Relaxed point defects in Pt5GaSi (P4/mmm)

Each is one defect in a periodic cell, named by the atoms that it adds and removes. Nearby atoms may have rearranged, and its site needn't be the most stable one. Unless it was free, the lattice is the bulk crystal's, which may come from another functional.

One Ga vacancy (Ga7Pt40Si8), relaxed in r2SCAN:
55
Lattice="0 -7.818 6.958 -7.818 0 6.958 -15.636 -15.636 13.916" pbc="T T T"
Pt -1.943 -3.917 4.883
Pt -3.917 -1.943 4.883
Ga -5.864 -5.864 6.958
Pt -5.864 -7.825 8.851
Pt -7.825 -5.864 8.851
Pt -7.81 -9.784 9.033
Pt -3.917 -9.784 9.033
Pt -9.784 -7.81 9.033
Pt -9.784 -3.917 9.033
Si -7.756 -7.756 10.412
Si -3.971 -7.756 10.412
Si -7.756 -3.971 10.412
Pt -9.784 -11.735 11.841
Pt -11.735 -9.784 11.841
Pt -7.81 -9.761 11.841
Pt -9.761 -7.81 11.841
Pt -5.864 -7.801 11.945
Pt -7.801 -5.864 11.945
Pt -5.864 -11.72 12.023
Pt -11.72 -5.864 12.023
Ga -9.841 -13.682 13.916
Pt -11.656 -11.656 13.916
Pt -7.952 -11.593 13.916
Ga -13.682 -9.841 13.916
Ga -9.773 -9.773 13.916
Pt -11.593 -7.952 13.916
Pt -7.889 -7.889 13.916
Pt -13.682 -15.619 15.888
Pt -15.619 -13.682 15.888
Pt -11.744 -13.682 15.888
Pt -13.682 -11.744 15.888
Pt -15.628 -17.579 15.991
Pt -11.735 -17.579 15.991
Pt -17.579 -15.628 15.991
Pt -17.579 -11.735 15.991
Si -15.574 -15.574 17.42
Si -11.789 -15.574 17.42
Si -15.574 -11.789 17.42
Si -11.789 -11.789 17.42
Pt -15.628 -17.602 18.799
Pt -17.602 -15.628 18.799
Pt -13.682 -19.562 18.903
Pt -19.562 -13.682 18.903
Pt -13.682 -15.643 18.981
Pt -15.643 -13.682 18.981
Ga -17.522 -21.5 20.874
Pt -15.707 -19.474 20.874
Pt -19.411 -19.411 20.874
Ga -17.591 -17.591 20.874
Ga -21.5 -17.522 20.874
Pt -15.77 -15.77 20.874
Pt -19.474 -15.707 20.874
Pt -19.538 -21.5 22.767
Pt -21.5 -19.538 22.767
Si -19.607 -19.607 24.328

One Si vacancy (Ga8Pt40Si7), relaxed in r2SCAN:
55
Lattice="0 -7.818 6.958 -7.818 0 6.958 -15.636 -15.636 13.916" pbc="T T T"
Si -3.909 -3.909 3.479
Pt -1.952 -3.905 4.95
Pt -3.905 -1.952 4.95
Ga -5.875 -5.875 6.938
Pt -3.909 -7.818 6.958
Pt -7.818 -3.909 6.958
Pt -3.909 -3.909 6.958
Pt -7.818 -9.774 8.965
Pt -3.905 -9.77 8.966
Pt -9.774 -7.818 8.965
Pt -5.862 -7.818 8.965
Pt -7.818 -5.862 8.965
Pt -9.77 -3.905 8.966
Si -11.727 -11.727 10.437
Si -7.818 -7.818 10.437
Pt -9.77 -11.731 11.908
Pt -5.866 -11.731 11.908
Pt -11.731 -9.77 11.908
Pt -7.818 -9.774 11.909
Pt -9.774 -7.818 11.909
Pt -5.862 -7.818 11.909
Pt -11.731 -5.866 11.908
Pt -7.818 -5.862 11.909
Pt -15.636 -15.636 13.941
Pt -11.727 -15.636 13.916
Ga -13.693 -13.693 13.936
Ga -9.761 -13.693 13.896
Pt -15.636 -11.727 13.916
Pt -11.727 -11.727 13.916
Ga -13.693 -9.761 13.896
Ga -9.761 -9.761 13.936
Pt -11.731 -17.588 15.924
Pt -11.731 -13.684 15.924
Pt -17.588 -11.731 15.924
Pt -13.684 -11.731 15.924
Pt -15.636 -17.55 15.971
Pt -17.55 -15.636 15.971
Pt -13.722 -15.636 15.971
Pt -15.636 -13.722 15.971
Si -15.636 -19.524 17.395
Si -19.524 -15.636 17.395
Si -11.748 -15.636 17.395
Si -15.636 -11.748 17.395
Pt -15.636 -17.55 18.82
Pt -17.55 -15.636 18.82
Pt -13.722 -15.636 18.82
Pt -15.636 -13.722 18.82
Pt -13.684 -19.541 18.866
Pt -19.541 -13.684 18.866
Pt -15.636 -15.636 20.849
Ga -17.579 -21.511 20.894
Ga -21.511 -17.579 20.894
Ga -17.579 -17.579 20.854
Pt -19.541 -21.502 22.882
Pt -21.502 -19.541 22.882
